Relaxed structures from a DFT study of an O vacancy near the interface of SiO2 on Si(111)

They can include metastable forms and reference structures, such as a clean host or a free molecule. Learned potentials proposed many of the starting structures, and made any amorphous part.

A periodic cell (H12O169Si364, charge +1, net moment 1 μB), relaxed in HSE06:
545
Lattice="11.5491 13.3358 0 -11.5491 13.3358 0 -0.2515 0.7446 30.4363" pbc="T T T"
Si -2.001 3.626 0.62
Si -1.996 16.987 0.557
Si -0.083 0.279 0.735
Si 0.025 6.92 0.738
Si 3.79 7.002 0.712
Si -1.994 10.245 0.667
Si 1.845 10.303 0.735
Si -5.957 10.356 0.711
Si 5.606 10.368 0.699
Si -3.938 13.558 0.667
Si -0.123 13.627 0.702
Si 0.019 20.307 0.721
Si -1.993 23.634 0.676
Si 1.966 3.473 0.759
Si -3.926 6.876 0.843
Si 7.628 13.627 0.827
Si -7.749 13.75 0.83
Si 3.784 13.754 0.81
Si 1.937 16.811 0.772
Si -5.87 16.961 0.833
Si 5.673 16.958 0.844
Si -3.936 20.263 0.834
Si 3.743 20.305 0.752
Si 1.849 23.645 0.754
Si 1.925 5.759 1.444
Si -3.978 9.18 1.379
Si 7.581 9.216 1.4
Si 1.849 12.546 1.447
Si -3.893 15.825 1.396
Si -1.944 19.184 1.446
Si -0.073 2.515 1.46
Si -1.936 5.825 1.498
Si -0.066 9.158 1.488
Si 3.752 9.2 1.544
Si -9.675 12.542 1.488
Si -5.864 12.54 1.537
Si -2.012 12.467 1.471
Si 9.552 12.499 1.504
Si 5.681 12.555 1.515
Si -0.101 15.854 1.457
Si 7.645 15.862 1.485
Si 1.876 19.091 1.472
Si -0.073 22.527 1.506
Si -7.805 9.18 1.551
Si -5.873 19.189 1.564
Si 5.661 19.183 1.573
Si -7.718 15.868 1.78
Si 3.815 15.867 1.77
Si -0.073 2.506 3.836
Si 1.885 5.799 3.821
Si -3.941 9.168 3.775
Si -0.076 9.159 3.84
Si 7.612 9.19 3.788
Si -2.006 12.484 3.829
Si 1.843 12.518 3.821
Si -3.9 15.826 3.786
Si -0.085 15.842 3.83
Si 1.861 19.132 3.84
Si -1.97 19.166 3.812
Si -1.963 5.818 3.853
Si -7.78 9.17 3.89
Si 3.772 9.179 3.884
Si -9.693 12.514 3.852
Si -5.855 12.51 3.885
Si 5.683 12.515 3.874
Si 9.556 12.496 3.859
Si 7.644 15.849 3.855
Si -5.86 19.182 3.9
Si 5.683 19.178 3.91
Si -0.081 22.508 3.855
Si -7.753 15.845 4.065
Si 3.788 15.844 4.058
Si -3.91 4.737 4.634
Si -0.045 4.717 4.638
Si 1.849 8.031 4.608
Si -5.843 8.071 4.647
Si -2.013 8.057 4.601
Si 5.709 8.077 4.639
Si -3.926 11.373 4.619
Si -0.074 11.387 4.612
Si 7.62 11.392 4.623
Si -1.997 14.711 4.611
Si 9.56 14.723 4.631
Si -3.905 18.054 4.587
Si -0.07 18.053 4.636
Si -2.015 21.396 4.599
Si 1.842 21.369 4.616
Si -0.065 24.728 4.64
Si 3.784 4.747 4.721
Si -7.781 11.397 4.661
Si 3.755 11.405 4.652
Si -9.717 14.718 4.68
Si -5.799 14.72 4.681
Si 1.822 14.717 4.667
Si 5.739 14.72 4.69
Si 3.773 18.081 4.722
Si -3.908 18.054 6.949
Si -3.911 4.729 6.985
Si -0.058 4.716 6.99
Si 3.782 4.729 7.048
Si -2.006 8.05 6.973
Si 1.851 8.036 6.964
Si -5.84 8.06 7.001
Si 5.709 8.063 6.992
Si -7.777 11.385 7.015
Si -3.919 11.368 6.979
Si -0.079 11.38 6.97
Si 3.764 11.39 7.008
Si 7.629 11.377 6.982
Si -9.714 14.707 7.031
Si -5.819 14.707 7.023
Si -1.999 14.709 6.973
Si 1.831 14.706 7.022
Si 5.724 14.708 7.031
Si 9.556 14.715 6.99
Si -0.07 18.051 6.987
Si 3.777 18.064 7.05
Si -2.006 21.385 6.97
Si 1.85 21.371 6.971
Si -0.073 24.717 6.992
Si -1.998 16.936 7.745
Si -0.088 0.256 7.803
Si -1.991 3.608 7.755
Si 1.853 3.602 7.791
Si -3.922 6.944 7.789
Si -0.072 6.942 7.76
Si 3.78 6.955 7.779
Si -5.844 10.277 7.787
Si -1.994 10.267 7.773
Si 1.834 10.256 7.754
Si 5.701 10.281 7.776
Si -7.766 13.609 7.794
Si -3.905 13.582 7.779
Si -0.093 13.589 7.788
Si 3.776 13.611 7.796
Si 7.644 13.589 7.785
Si -5.821 16.943 7.757
Si 1.846 16.938 7.783
Si 5.723 16.944 7.769
Si -3.923 20.271 7.767
Si -0.074 20.276 7.761
Si 3.779 20.289 7.784
Si -1.995 23.604 7.772
Si 1.842 23.589 7.766
Si -1.993 3.605 10.104
Si 1.853 3.597 10.135
Si -0.063 6.937 10.12
Si 3.78 6.935 10.123
Si 1.825 10.242 10.108
Si -5.843 10.268 10.143
Si -1.994 10.265 10.139
Si 5.703 10.269 10.13
Si -3.917 13.576 10.128
Si -0.098 13.581 10.144
Si 7.634 13.579 10.133
Si -5.815 16.933 10.1
Si -1.997 16.936 10.094
Si 1.85 16.933 10.129
Si 5.731 16.935 10.112
Si -3.925 20.267 10.13
Si -0.061 20.269 10.119
Si 3.782 20.27 10.129
Si -1.991 23.599 10.136
Si 1.835 23.574 10.117
Si -3.924 6.937 10.15
Si -7.77 13.6 10.156
Si 3.776 13.603 10.158
Si 11.456 13.581 10.157
Si -0.085 2.484 10.888
Si -1.983 5.83 10.892
Si 1.862 5.819 10.91
Si -7.777 9.153 10.895
Si -3.913 9.163 10.931
Si 3.764 9.158 10.879
Si -9.705 12.455 10.89
Si -5.841 12.483 10.938
Si 1.838 12.459 10.883
Si 5.708 12.482 10.932
Si -3.9 15.801 10.882
Si -0.087 15.819 10.879
Si 7.65 15.805 10.886
Si -7.744 15.851 10.883
Si 3.799 15.854 10.888
Si -5.855 19.142 10.902
Si 5.695 19.144 10.918
Si -1.986 19.161 10.876
Si 1.865 19.153 10.914
Si -3.915 22.496 10.911
Si -0.09 9.14 10.953
Si -2.018 12.476 10.964
Si 9.532 12.474 10.966
Si -0.084 22.473 10.951
Si -0.081 2.478 13.227
Si -1.969 5.828 13.238
Si 3.755 9.147 13.216
Si -9.714 12.431 13.234
Si 1.83 12.438 13.226
Si -3.886 15.79 13.229
Si -0.08 15.815 13.219
Si 7.664 15.791 13.232
Si -7.729 15.869 13.226
Si 3.815 15.874 13.232
Si -1.971 19.159 13.219
Si 3.766 22.478 13.235
Si 1.872 5.809 13.268
Si -0.108 9.125 13.331
Si -3.91 9.158 13.292
Si -5.846 12.479 13.301
Si -2.044 12.479 13.335
Si 5.704 12.474 13.294
Si 9.507 12.473 13.338
Si -5.862 19.123 13.258
Si 1.879 19.144 13.274
Si 5.688 19.125 13.277
Si -3.911 22.49 13.268
Si -0.097 22.454 13.328
Si -9.658 14.697 13.827
Si 1.887 14.701 13.834
Si 5.692 8.035 13.929
Si -3.886 18.023 13.924
Si 7.665 18.024 13.936
Si -0.056 4.694 14.02
Si -5.849 8.032 13.966
Si 1.86 8.026 14.048
Si -7.777 11.347 14.039
Si 3.765 11.35 14.023
Si -5.829 14.731 14.016
Si 5.716 14.727 14.002
Si -0.057 18.032 14.006
Si -0.115 11.367 14.068
Si -1.971 14.716 14.105
Si 9.575 14.712 14.108
Si -2.038 21.335 14.124
Si 1.871 21.357 14.063
Si -0.112 24.693 14.07
Si -2.041 8.002 14.155
Si -3.961 11.349 14.181
Si 7.59 11.339 14.174
Si -7.781 18.055 14.163
Si 3.772 18.056 14.186
Si -9.618 14.664 16.106
Si 1.931 14.676 16.116
Si 5.68 8.022 16.24
Si -3.863 17.978 16.236
Si 7.688 17.973 16.25
Si -5.854 8.02 16.286
Si 5.71 14.718 16.339
Si -0.031 18.039 16.348
Si -0.028 4.694 16.364
Si 1.864 8.018 16.399
Si -7.808 11.324 16.388
Si 3.731 11.326 16.37
Si -0.17 11.357 16.424
Si -5.83 14.73 16.358
Si 1.884 21.347 16.419
Si -0.167 24.673 16.428
Si -1.935 14.732 16.494
Si 9.604 14.72 16.498
Si -2.083 21.258 16.518
Si -2.088 7.927 16.559
Si -4.008 11.321 16.595
Si 7.543 11.299 16.589
Si -7.782 18.051 16.598
Si 3.777 18.056 16.633
Si -11.474 13.602 17.044
Si -7.748 13.571 17.024
Si 3.795 13.568 17.022
Si 1.816 3.437 17.126
Si 1.762 10.254 17.095
Si 0.082 13.618 17.065
Si 7.605 13.61 17.133
Si 1.808 16.791 17.129
Si 5.8 16.937 17.141
Si -5.756 16.961 17.136
Si -4.118 20.108 17.142
Si 1.773 23.583 17.11
Si -1.936 3.653 17.23
Si -4.117 6.749 17.198
Si -0.048 6.903 17.178
Si -3.926 13.63 17.153
Si -1.936 17 17.222
Si -0.047 20.244 17.166
Si 3.84 7.026 17.273
Si -5.983 10.135 17.291
Si 5.551 10.128 17.261
Si -2.062 10.168 17.293
Si 3.863 20.368 17.333
Si -2.057 23.475 17.289
H -7.805 13.626 18.503
H 3.746 13.617 18.502
O -10.982 13.778 18.619
O 0.577 13.805 18.643
O 1.534 2.991 18.708
O -4.67 6.379 18.743
O 1.65 10.279 18.728
O 1.483 16.367 18.708
O -5.434 17.199 18.744
O -4.679 19.792 18.687
O 1.67 23.591 18.744
O 7.399 13.808 18.761
O -4.083 13.85 18.778
O 6.153 17.122 18.755
O -1.827 3.88 18.873
O 4.117 7.403 18.879
O -6.272 9.822 18.91
O 5.241 9.807 18.872
O -2.007 10.022 18.944
O -1.826 17.226 18.861
O 4.174 20.748 18.94
O -1.989 23.252 18.937
Si 0.159 6.793 19.509
Si -10.342 14.963 19.516
Si 1.196 15.006 19.534
Si 0.182 20.103 19.491
Si -5.015 18.495 19.628
Si 6.555 18.401 19.666
Si 4.536 8.674 19.824
H 1.219 19.106 19.843
H 1.196 5.814 19.907
Si -6.965 8.7 19.882
O -1.303 6.235 20.052
O 0.596 8.259 20.105
Si 1.622 9.524 20.145
O 7.966 11.614 20.067
Si 8.027 13.217 20.102
O -1.273 19.564 20.057
O 0.655 21.545 20.119
Si -2.029 4.784 20.209
O -3.596 11.699 20.17
Si -3.518 13.307 20.168
Si -2.046 18.133 20.195
Si 1.65 22.833 20.159
O 9.542 13.722 20.265
O -9.01 14.438 20.261
O 2.568 14.562 20.265
Si -2.642 10.413 20.371
O -1.997 13.783 20.374
O -3.636 18.248 20.424
Si -2.642 23.668 20.351
O -3.622 4.837 20.489
O 3.149 9.147 20.51
O 3.181 22.491 20.546
O 0.11 1.891 20.672
O 0.136 15.241 20.721
O 5.304 18.485 20.727
O -6.254 18.669 20.672
O -3.528 9.234 21.018
O -3.557 22.528 21.024
O 5.543 8.4 21.087
O -5.969 8.464 21.168
O 1.136 10.604 21.234
O 1.127 23.895 21.246
Si 10.648 14.163 21.343
O -1.483 10.727 21.425
O 7.206 13.742 21.361
O -4.364 13.915 21.364
Si -0.878 14.209 21.443
O -1.497 24.021 21.414
O -1.412 4.118 21.533
O -1.498 17.441 21.527
O 4.781 14.727 21.551
O -6.809 14.793 21.573
Si -8.408 14.831 21.696
Si 3.184 14.855 21.712
O -0.112 26.192 21.839
O -0.103 12.88 21.919
Si 6.713 9.068 22.004
Si -0.097 11.269 22.011
Si -0.111 24.585 21.987
Si -4.748 9.101 22.062
O -8.936 16.31 22.116
Si 6.017 14.087 22.336
O 2.858 16.351 22.267
Si -6.361 18.793 22.281
Si 5.21 18.755 22.312
Si -5.545 14.216 22.379
O -4.995 6.232 22.59
O 1.424 6.966 22.624
O 6.241 10.506 22.577
O 9.991 15.009 22.566
O 1.375 20.019 22.636
O -5.195 10.516 22.692
O -1.467 15.077 22.685
O -4.905 19.355 22.671
Si -1.169 3.227 22.833
O 3.954 6.397 22.778
O -8.904 13.799 22.847
O 2.608 13.818 22.817
O 3.9 19.566 22.803
Si -1.111 16.659 22.863
H 0.743 7.516 23.01
H 0.592 20.456 22.968
O 0.452 16.828 23.132
O -6.436 17.389 23.082
O 5.516 12.85 23.2
O -5.982 12.896 23.163
O 5.486 17.476 23.306
O 0.323 3.361 23.354
O -4.188 8.34 23.433
O 6.614 15.145 23.408
O -4.408 21.669 23.4
Si 1.913 3.392 23.52
O 0.003 10.807 23.543
O -4.997 15.264 23.462
O -0.008 24.217 23.541
Si 2.557 6.371 23.615
Si 1.965 16.715 23.584
Si 2.525 19.591 23.686
Si 5.988 11.458 23.84
Si -5.508 11.549 23.881
O 2.325 4.838 24.019
Si -4.581 6.879 23.984
Si -4.5 20.169 23.987
O -2.079 3.766 24.06
Si -5.564 16.579 24.174
O -1.814 17.296 24.156
Si 5.999 16.323 24.254
O 2.425 18.087 24.252
Si 2.206 14.001 24.382
Si -9.259 14.07 24.408
O 0.717 13.486 24.648
O -3.101 19.61 24.604
O -3.495 5.864 24.682
O -10.773 13.618 24.68
O 2.19 15.579 24.702
O -9.197 15.662 24.651
O 4.796 11.009 24.823
O -6.732 11.07 24.813
O 7.304 11.663 24.782
O -4.306 17.348 24.804
O -4.241 11.815 24.866
H -1.73 13.061 24.902
H 9.884 13.175 24.875
Si 0.719 23.957 24.943
O 2.291 24.28 24.947
O 2.429 7.133 25.049
Si 0.702 10.55 24.96
O 2.276 10.872 24.965
O -5.723 19.936 25.041
O 5.721 20.247 25.024
O 2.362 20.48 25.038
Si -2.886 18.055 25.065
Si -2.941 4.447 25.187
O 0.603 8.978 25.27
O 3.3 13.239 25.288
O -8.207 13.289 25.348
O 4.844 15.973 25.304
O 0.606 22.391 25.253
O -6.538 16.216 25.405
O 7.367 16.531 25.39
Si -7.998 11.702 25.587
Si 3.522 11.664 25.58
Si -0.473 13.004 25.64
Si -0.418 26.431 25.632
O -0.034 11.487 26.049
O -0.013 24.906 26.03
Si 1.516 7.94 26.109
Si 1.461 21.317 26.093
Si 7.509 12.159 26.308
O 7.501 13.812 26.263
Si -4.025 12.027 26.458
O -2.299 4.581 26.641
O -2.441 17.985 26.619
O 5.535 18.092 26.579
Si -5.792 19.634 26.633
Si 5.637 19.701 26.55
Si 7.375 15.308 26.783
Si 4.897 16.632 26.8
O -2.632 11.324 26.896
O 8.887 11.569 26.922
O -4.023 13.588 26.851
O -0.574 13.931 26.945
O 0.393 7.142 26.988
O 10.996 14 26.953
Si -6.454 16.624 26.962
O 0.307 20.576 26.973
O -5.755 18.081 27.054
O -4.473 20.378 27.139
O -4.523 6.823 27.193
O 2.511 8.65 27.171
O -7.797 11.492 27.181
O 3.736 11.532 27.179
O 2.464 21.983 27.177
O 4.418 6.888 27.274
O -5.198 11.321 27.284
O 6.318 11.673 27.261
O 4.338 20.191 27.32
O 6.006 15.678 27.52
O -7.905 16.683 27.638
O 3.551 16.655 27.612
O 8.584 15.717 27.711
O -0.977 22.853 27.738
O -0.951 9.358 27.762
O 4.981 9.364 27.848
O -5.62 15.503 27.753
O -0.606 16.462 27.784
O -0.518 3.12 27.947
O -3.057 15.769 27.857
Si -2.106 17.054 27.901
Si -2.013 3.679 27.974
O -2.072 7.015 28.034
Si 3.849 8.213 27.975
O -3.521 9.172 28.05
O -6.664 9.279 28.015
Si -2.291 10.235 28.038
Si -6.544 10.887 28.015
Si 5.045 10.976 27.964
Si -4.244 14.714 27.988
O -9.911 15.06 27.961
O 1.552 15.062 27.98
Si 3.736 21.494 28.045
O -3.547 22.711 28.025
Si -2.304 23.754 28.025
Si 0.049 1.603 28.104
Si -0.644 7.785 28.062
Si -0.052 14.964 28.052
O -2.097 20.533 28.131
Si -0.668 21.277 28.072
Si -3.58 7.572 28.242
Si -3.602 21.106 28.242
Si -8.821 15.966 28.741
Si 2.642 15.953 28.752
O -2.271 17.8 29.331
O -2.349 4.371 29.378
O -0.393 0.991 29.522
O -0.035 7.629 29.537
O 3.51 7.889 29.508
O -2.18 10.996 29.452
O -6.497 11.373 29.541
O 5.098 11.354 29.519
O -4.245 14.077 29.466
O -0.504 14.407 29.495
O 0.003 21.135 29.525
O 3.355 21.107 29.546
O -2.176 24.469 29.461
O 1.989 3.792 29.61
O 3.535 14.935 29.639
O 1.956 17.144 29.613
O -4.302 20.797 29.644
O -4.221 7.268 29.67
H 1.621 11.006 29.68
O -7.987 14.925 29.665
H 1.62 24.362 29.698
H -6.294 17.709 29.791
H 5.303 17.683 29.794
